Relaxed structures from a DFT study of these cases:
- an O vacancy with added H near the interface of amorphous HfO2 on amorphous InGaZn4O7
- an O vacancy near the interface of amorphous HfO2 on amorphous InGaZn4O7

They can include metastable forms and reference structures, such as a clean host or a free molecule. Learned potentials proposed many of the starting structures, and made any amorphous part.

A periodic cell (Ga11HHf40In11O156Zn44, charge +1), relaxed in HSE06:
263
Lattice="11 0 0 0 11 0 0 0 26.5684" pbc="T T T"
O 4.396 8.616 0.097
O 10.961 7.108 0.533
O 2.957 6.474 0.629
In 1.476 2.503 0.855
O 6.785 8.962 0.879
O 9.724 9.488 0.873
Zn 0.169 10.779 1.041
Zn 7.328 7.085 1.065
O 6.159 5.528 1.308
Zn 5.883 1.777 1.408
Zn 2.848 8.374 1.357
O 1.309 4.47 1.468
O 1.851 9.953 1.535
In 7.993 10.502 1.537
O 5.146 10.965 1.5
Zn 4.399 5.996 1.939
O 10.866 1.567 2.022
Zn 3.317 0.051 2.185
Zn 10.19 7.914 2.164
O 7.796 1.404 2.291
Zn 5.548 9.165 2.444
O 2.61 1.85 2.493
O 5.358 3.207 2.582
O 8.874 4.068 2.645
Zn 6.89 4.32 2.673
O 8.442 7.21 2.736
Ga 9.293 2.311 2.762
O 4.247 7.823 2.806
Zn 1.475 5.16 3.223
O 3.447 5.45 3.636
O 7.056 9.933 3.562
Zn 0.974 1.808 3.732
O 0.112 6.489 3.667
In 3.721 3.195 3.752
O 10.252 9.139 3.937
In 9.034 5.645 4.042
O 3.983 10.553 4.034
Zn 8.202 8.591 4.327
Zn 5.786 0.19 4.406
O 9.939 1.816 4.507
O 1.719 3.505 4.451
Ga 3.685 7.137 4.483
O 7.077 4.819 4.598
O 2.196 8.329 4.661
Ga 0.4 7.926 4.79
Zn 10.117 10.883 4.797
O 5.002 2.05 5.057
O 1.27 0.297 5.155
Ga 2.735 10.034 5.209
Zn 6.363 3.322 5.5
O 8.218 7.133 5.599
O 5.026 7.402 5.692
O 10.005 4.876 5.779
Zn 1.015 4.61 5.945
Zn 6.464 6.11 6
Zn 9.547 2.991 6.095
O 8.983 10.371 6.273
O 6.045 10.838 6.4
O 2.241 5.993 6.458
O 0.013 7.891 6.586
Ga 1.177 1.352 6.7
Zn 4.668 1.27 6.788
O 7.764 2.381 6.771
Zn 5.356 8.982 6.776
O 5.364 4.524 6.899
O 3.348 9.596 6.916
Ga 7.713 0.465 6.993
O 0.409 2.974 6.998
In 9.424 6.447 7.157
O 2.846 1.183 7.467
Zn 3.689 5.263 7.503
Zn 10.283 9.497 7.522
Zn 1.852 7.499 7.684
O 0.147 0.295 7.809
O 7.656 5.498 8.022
In 6.593 3.65 8.423
O 6.349 8.342 8.386
O 5.259 2.012 8.52
Ga 2.647 10.461 8.487
O 10.678 5.658 8.668
O 7.711 0.212 8.808
Zn 0.632 3.988 8.787
O 1.41 9.074 8.837
O 2.605 4.145 8.946
O 3.474 6.91 8.921
O 9.431 8.176 8.936
Zn 3.329 2.355 9.215
Ga 0.249 1.022 9.501
Zn 4.628 8.365 9.496
Zn 5.755 0.495 9.59
In 6.701 6.457 9.592
O 4.182 10.255 9.622
O 2.038 0.736 9.888
O 10.747 2.693 9.928
In 7.696 9.321 9.883
O 5.345 4.899 10.028
Ga 10.017 6.656 10.033
O 7.391 3.161 10.411
Zn 8.194 1.369 10.485
In 3.303 5.496 10.476
O 10.142 10.939 10.451
In 0.185 9.16 10.553
O 8.44 6.139 10.873
O 6.079 7.993 10.879
O 4.04 2.16 11.069
O 0.404 7.151 11.139
O 6.876 10.992 11.131
Zn 5.589 3.379 11.382
O 8.956 8.894 11.53
In 3.379 0.048 11.555
Zn 8.563 4.306 11.556
Zn 10.676 2.689 11.886
H 10.322 4.391 11.852
O 1.674 9.793 11.971
O 2.165 4.681 12.072
O 3.765 6.878 12.105
Zn 2.175 7.961 12.241
O 9.032 1.615 12.325
Zn 9.342 10.658 12.294
Zn 2.684 2.742 12.381
Zn 8.325 7.414 12.588
Ga 5.192 7.973 12.608
O 4.71 9.752 12.588
O 0.995 1.856 12.974
Zn 0.45 5.597 12.966
Zn 6.347 10.829 12.991
O 5.109 4.066 13.161
O 6.58 7.063 13.435
O 3.699 0.948 13.475
O 8.179 4.146 13.485
Zn 3.43 5.154 13.623
O 6.51 1.679 13.786
O 9.652 6.633 13.808
O 1.423 7.171 13.789
Zn 1.044 10.927 13.766
Ga 8.236 2.333 13.895
Zn 6.49 5.11 13.943
O 10.229 9.995 13.874
O 7.194 9.626 14.276
O 2.925 3.239 14.361
Zn 10.767 8.152 14.365
O 10.905 4.294 14.559
Zn 4.068 10.288 14.638
Hf 4.774 2.278 14.679
O 4.527 8.227 14.713
O 2.178 9.752 14.918
Hf 1.114 2.744 14.986
O 9.304 1.545 15.169
Hf 9.28 5.274 15.344
Hf 8.763 10.343 15.384
O 3.095 5.781 15.454
Hf 2.588 7.736 15.458
Hf 6.524 7.862 15.54
O 0.976 0.906 15.616
O 7.279 5.905 15.593
O 4.769 0.725 16.016
O 5.078 3.795 16.036
O 8.508 8.336 16.071
O 8.195 3.756 16.176
O 0.66 7.93 16.171
O 7.546 0.475 16.538
O 10.273 9.993 16.616
O 1.813 3.357 16.791
Hf 1.321 10.314 16.892
O 5.403 6.608 17
O 5.894 9.134 17.002
Hf 3.376 4.661 17.139
O 9.825 6.031 17.114
Hf 8.735 2.083 17.222
O 2.918 8.813 17.202
Hf 6.596 4.726 17.359
Hf 10.125 8.036 17.483
Hf 5.855 0.104 17.661
O 10.235 3.522 18.036
O 1.959 0.743 18.083
Hf 4.497 7.957 18.187
O 10.164 1.041 18.279
O 7.247 2.891 18.307
O 2.99 6.269 18.313
Hf 0.902 2.334 18.507
O 4.89 4.292 18.491
O 0.344 9.414 18.646
O 7.681 5.816 18.714
O 8.751 8.687 18.898
O 7.507 0.326 18.99
O 4.753 9.906 18.961
O 5.098 1.511 19.202
O 2.322 3.834 19.18
Hf 9.543 5.106 19.181
O 0.294 6.877 19.302
Hf 9.362 10.622 19.563
O 5.641 7.443 19.829
Hf 4.185 3.249 20.078
Hf 1.841 5.7 20.075
Hf 7.203 2 20.312
Hf 7.667 7.713 20.29
O 8.649 3.639 20.365
Hf 1.075 8.792 20.379
O 0.626 2.02 20.506
Hf 4.356 10.991 20.549
O 2.748 7.582 20.627
O 2.398 10.33 20.56
O 10.941 4.689 20.713
O 8.981 1.133 20.837
O 8.98 6.412 20.907
O 10.876 10.357 21.047
O 5.893 3.43 21.095
O 3.328 1.686 21.163
O 3.556 4.996 21.176
O 8.355 9.524 21.269
O 6.16 0.528 21.417
Hf 10.007 2.744 21.566
Hf 4.691 7.401 21.665
Hf 1.577 0.735 21.827
O 4.709 9.458 21.882
O 6.71 7.999 22.148
O 10.95 7.992 22.051
O 1.396 5.946 22.297
Hf 10.216 5.9 22.447
O 7.842 2.541 22.649
O 5.737 5.899 22.634
Hf 6.587 10.051 22.709
Hf 9.883 9.869 22.839
O 10.841 1.168 22.934
O 1.73 3.262 22.968
Hf 6.537 4.081 22.956
O 1.622 9.727 22.987
Hf 2.948 4.689 23.125
O 10.295 3.954 23.185
O 3.557 7.28 23.346
O 8.268 5.496 23.407
Hf 1.528 7.713 23.449
O 8.28 10.891 23.545
O 4.616 3.495 23.623
O 2.362 1 23.765
O 8.834 8.276 23.775
Hf 7.111 7.083 24.078
O 5.724 0.595 24.215
Hf 0.536 2.474 24.489
O 10.956 6.724 24.457
O 6.051 8.894 24.481
Hf 7.752 1.514 24.633
O 10.782 9.668 24.726
Hf 4.052 1.892 24.84
O 2.454 5.681 24.845
O 7.18 3.583 24.944
Zn 9.135 4.146 24.877
Hf 1.838 10.438 24.972
O 9.537 2.103 25.089
O 5.602 6.124 25.242
O 2.15 8.421 25.264
Hf 3.91 7.16 25.441
O 2.391 2.902 25.6
Hf 9.855 8.091 25.626
O 3.66 0.027 25.735
O 10.981 4.108 25.73
O 8.199 6.986 25.886
O 0.82 0.877 26.043
Hf 5.554 10.188 26.034
Zn 5.904 4.399 26.236
O 7.277 0.39 26.295
O 5.114 2.598 26.357
Hf 1.096 5.627 26.394

A periodic cell (Ga11Hf40In11O157Zn44), relaxed in r2SCAN:
263
Lattice="11 0 0 0 11 0 0 0 26.5684" pbc="T T T"
O 4.407 8.582 0.067
O 2.958 6.432 0.613
O 10.95 7.121 0.56
In 1.422 2.576 0.83
O 6.732 8.953 0.945
O 9.681 9.487 0.897
Zn 0.066 10.831 1.033
Zn 7.288 7.087 1.099
O 1.871 9.998 1.092
O 6.097 5.551 1.295
Zn 2.853 8.373 1.374
Zn 5.828 1.772 1.488
O 1.252 4.521 1.471
O 5.142 10.95 1.509
In 7.945 10.476 1.658
O 10.774 1.586 2.004
Zn 4.355 5.982 2.018
Zn 3.268 0.064 2.061
Zn 10.091 7.916 2.193
O 7.709 1.424 2.331
O 2.543 1.847 2.44
O 5.245 3.266 2.531
Zn 5.477 9.106 2.541
O 8.806 4.102 2.602
Zn 6.83 4.306 2.638
O 8.353 7.235 2.74
Ga 9.211 2.346 2.792
O 4.113 7.808 2.838
Zn 1.363 5.178 3.241
O 3.341 5.425 3.635
O 0.019 6.536 3.639
O 6.95 9.942 3.615
Zn 0.896 1.813 3.675
In 3.632 3.2 3.765
O 10.127 9.208 3.908
O 3.851 10.62 3.942
In 8.935 5.695 4.036
Zn 5.662 0.205 4.406
O 9.851 1.884 4.539
O 1.602 3.492 4.457
O 6.98 4.837 4.54
O 2.052 8.424 4.507
Ga 3.41 7.072 4.625
Zn 8.139 8.786 4.618
Ga 0.287 7.998 4.759
Zn 10.04 10.948 4.827
O 4.953 2.071 5.034
O 1.129 0.335 5.079
Ga 2.62 10.086 5.146
Zn 6.311 3.346 5.495
O 8.045 7.154 5.643
O 4.863 7.478 5.672
O 9.925 4.948 5.775
Zn 6.283 6.194 5.798
Zn 0.953 4.72 5.908
Zn 9.447 3.066 6.143
O 8.794 10.25 6.169
O 2.268 6.133 6.251
O 5.892 10.809 6.405
O 10.916 7.957 6.545
Ga 1.026 1.517 6.559
Zn 4.54 1.266 6.745
O 7.67 2.346 6.74
O 5.361 4.689 6.875
Zn 5.112 8.982 6.878
O 3.17 9.651 6.863
Ga 7.595 0.419 6.951
O 0.346 3.158 7.055
In 9.319 6.503 7.184
O 2.685 1.261 7.298
Zn 3.651 5.421 7.474
Zn 10.236 9.588 7.533
O 10.732 0.612 7.582
Zn 1.537 7.449 7.806
O 7.873 5.27 8.266
In 6.495 3.609 8.373
Ga 2.428 10.622 8.369
O 5.072 2.053 8.47
O 10.988 6.036 8.565
O 6.007 8.306 8.557
O 1.052 9.366 8.72
O 7.543 0.14 8.782
Zn 0.66 4.228 8.784
O 9.226 8.217 8.779
O 2.609 4.226 8.879
O 3.215 6.997 8.943
Ga 10.973 1.416 9.229
Zn 3.189 2.386 9.176
Zn 5.657 0.511 9.464
O 3.969 10.453 9.46
In 6.685 6.427 9.561
Zn 4.316 8.485 9.644
O 1.736 1.012 9.687
In 7.564 9.279 9.865
O 10.523 3.097 9.972
O 5.313 4.859 9.988
Ga 10.172 6.988 9.957
O 7.315 2.982 10.34
O 9.996 0.438 10.445
Zn 8.864 4.189 10.511
In 3.248 5.511 10.48
Zn 8.073 1.192 10.605
In 0.108 9.643 10.648
O 8.73 6.121 10.748
O 0.55 7.568 11.016
O 3.892 2.168 11.114
O 6.521 7.822 11.122
O 6.574 10.934 11.161
Zn 5.56 3.364 11.338
O 9.084 8.954 11.403
In 3.456 0.024 11.521
O 4.009 8.898 11.624
Zn 10.45 2.15 11.872
O 1.918 4.679 12.028
Zn 2.233 8.107 12.039
O 1.608 10.111 12.037
Zn 2.393 2.795 12.16
O 4.008 6.364 12.283
O 9.668 4.049 12.414
Zn 8.344 7.283 12.36
O 8.821 1.293 12.581
Ga 5.21 7.758 12.561
Zn 8.859 10.342 12.664
O 0.927 1.82 13.036
Zn 0.389 5.502 12.992
Zn 6.311 0.109 13.094
O 5.302 3.916 13.215
O 4.387 0.495 13.409
O 8.648 4.06 13.513
O 6.701 7.029 13.522
Zn 3.488 5.008 13.586
O 1.545 7.242 13.608
O 9.718 6.593 13.757
Zn 1.029 10.888 13.801
Zn 6.592 5.098 13.866
O 10.292 9.914 13.967
Ga 8.434 2.26 14.134
O 7.426 9.82 14.095
O 6.688 1.8 14.166
O 2.999 3.027 14.179
Zn 10.855 8.089 14.265
O 4.662 8.313 14.505
Hf 4.868 2.312 14.743
O 0.095 4.358 14.762
O 2.251 9.747 14.923
Zn 4.168 10.242 14.925
Hf 1.183 2.689 14.998
O 9.604 1.513 15.345
Hf 2.631 7.676 15.29
Hf 9.408 5.284 15.365
O 3.167 5.726 15.434
Hf 6.606 7.776 15.534
Hf 8.909 10.246 15.519
O 7.349 5.795 15.573
O 1.146 0.872 15.695
O 4.771 0.768 16.135
O 8.313 3.671 16.104
O 5.113 3.788 16.08
O 0.748 7.684 16.082
O 8.535 8.293 16.069
O 7.676 0.44 16.587
O 10.475 9.859 16.701
O 1.988 3.294 16.782
O 5.491 6.624 16.946
O 5.934 9.167 16.909
Hf 1.509 10.271 16.932
O 3.065 8.764 17.062
Hf 3.438 4.685 17.182
O 9.828 5.976 17.168
Hf 8.88 2.06 17.285
Hf 6.696 4.675 17.371
Hf 10.376 7.915 17.571
Hf 5.936 0.11 17.681
O 10.334 3.471 18.081
O 2.109 0.688 18.168
Hf 4.568 7.95 18.154
O 10.285 0.949 18.318
O 7.346 2.9 18.314
O 3.082 6.301 18.378
Hf 1.02 2.28 18.52
O 4.979 4.325 18.515
O 0.741 9.175 18.636
O 7.725 5.794 18.725
O 8.93 8.646 18.92
O 7.557 0.333 19.04
O 4.804 9.908 18.951
O 5.183 1.53 19.22
O 2.384 3.844 19.182
Hf 9.623 5.101 19.202
O 0.26 6.675 19.205
Hf 9.369 10.618 19.634
O 5.698 7.453 19.82
Hf 4.262 3.261 20.096
Hf 1.861 5.666 20.132
Hf 7.736 7.703 20.289
Hf 7.269 2.032 20.372
O 8.714 3.639 20.403
O 0.715 2.008 20.506
Hf 1.214 8.872 20.506
Hf 4.451 0.01 20.568
O 2.766 7.546 20.731
O 2.498 10.376 20.688
O 0 4.655 20.758
O 9.046 1.157 20.869
O 9.015 6.389 20.94
O 10.921 10.369 21.044
O 5.953 3.464 21.114
O 3.437 1.711 21.214
O 3.574 4.94 21.235
O 8.395 9.527 21.269
O 6.235 0.541 21.448
Hf 10.107 2.764 21.579
Hf 4.757 7.381 21.684
Hf 1.663 0.807 21.924
O 4.8 9.451 21.865
O 0.013 7.94 22.043
O 6.786 7.979 22.153
O 1.434 5.872 22.337
Hf 10.222 5.911 22.522
O 5.796 5.887 22.615
O 7.851 2.538 22.67
Hf 6.674 10.033 22.72
O 10.86 1.144 22.95
O 1.708 3.086 22.864
Hf 10.005 9.864 22.903
Hf 6.564 4.071 23.018
O 1.54 9.693 23.05
Hf 2.906 4.542 23.15
O 10.331 3.947 23.226
O 3.651 7.364 23.386
O 8.309 5.476 23.466
Hf 1.606 7.66 23.466
O 4.636 3.457 23.625
O 8.361 10.885 23.552
O 8.923 8.244 23.76
O 2.387 0.916 23.864
Hf 7.154 7.084 24.097
O 5.775 0.583 24.22
Hf 0.532 2.427 24.52
O 10.985 6.712 24.487
O 6.156 8.902 24.492
Hf 7.768 1.472 24.676
O 2.464 5.667 24.791
O 10.766 9.735 24.842
Hf 4.094 1.851 24.868
Zn 9.159 4.119 24.929
O 7.21 3.557 24.999
O 9.559 2.084 25.12
O 5.646 6.073 25.21
Hf 1.862 10.382 25.166
O 2.126 8.338 25.304
O 2.422 2.941 25.532
Hf 3.949 7.096 25.461
O 0.015 4.091 25.748
Hf 9.863 8.113 25.678
O 3.724 0.016 25.778
O 8.188 7.037 25.916
O 0.817 0.935 26.067
Hf 5.603 10.156 26.074
O 7.339 0.331 26.316
Zn 5.915 4.371 26.284
O 5.143 2.564 26.375
Hf 1.103 5.677 26.384
